Relaxed point defects in Cd4TeSe2S (I-42m)

Each is one defect in a periodic cell, named by the atoms that it adds and removes. Nearby atoms may have rearranged, and its site needn't be the most stable one. Unless it was free, the lattice is the bulk crystal's, which may come from another functional.

One Cd vacancy (Cd31S8Se16Te8), relaxed in r2SCAN+rVV10:
63
Lattice="-12.2952 0 0 0 -12.2952 0 18.4428 18.4428 12.2394" pbc="T T T"
Te 0.024 -12.262 0.02
Te -6.156 -6.08 0.007
S -3.071 -9.292 0.06
S -9.186 -3.117 0.058
Cd -7.8 -7.78 1.539
Cd 1.604 -4.563 1.514
Cd -4.393 -4.505 1.542
Cd -1.633 -1.674 1.509
Cd 1.751 1.633 1.544
Cd -1.639 -7.794 1.564
Cd -7.775 -1.638 1.584
Cd -4.547 1.594 1.652
Se -6.121 -3.132 3.039
Se -0.012 -3.119 3.046
Se 0.012 3.005 3.044
Se -3.052 -6.163 3.102
Se 3.041 -6.202 3.119
Se -3.039 -0.036 3.056
Se 3.1 -0.005 3.107
Se -6.226 3.072 3.117
Cd 1.14 4.856 4.434
Cd -4.645 -1.525 4.54
Cd -1.436 -4.698 4.642
Cd 4.696 -4.686 4.602
Cd 1.315 -1.386 4.57
Cd -1.4 1.336 4.648
Cd -4.752 4.725 4.591
Cd 4.72 1.405 4.7
Te 3.076 -2.991 6.109
S 6.303 -0.015 6.071
S 0.128 0.109 6.149
Te -3.027 3.119 6.079
S 6.054 6.097 6.137
S 0.008 6.153 6.203
Te 9.235 9.207 6.223
Te 2.991 2.531 6.654
Cd 7.692 1.425 7.645
Cd 10.96 11.026 7.583
Cd 4.695 11.07 7.601
Cd 4.729 4.55 7.677
Cd 1.567 7.557 7.674
Cd 7.448 7.589 7.679
Cd 10.89 4.665 7.793
Se 3.046 0.714 8.522
Se 12.388 2.967 9.045
Se 12.286 9.198 9.086
Se 6.024 9.316 9.143
Se 6.344 3.115 9.193
Se 3.106 6.061 9.189
Se 9.176 6.188 9.155
Se 9.267 12.281 9.205
Cd 4.509 14.071 10.517
Cd 13.805 4.443 10.635
Cd 10.62 7.806 10.64
Cd 7.755 10.661 10.649
Cd 10.688 14.068 10.582
Cd 4.494 7.759 10.657
Cd 7.894 4.546 10.784
Cd 13.577 10.291 11.015
Te 6.037 12.316 12.143
Te 12.27 6.177 12.232
S 9.221 9.264 12.202
S 15.371 15.387 12.178
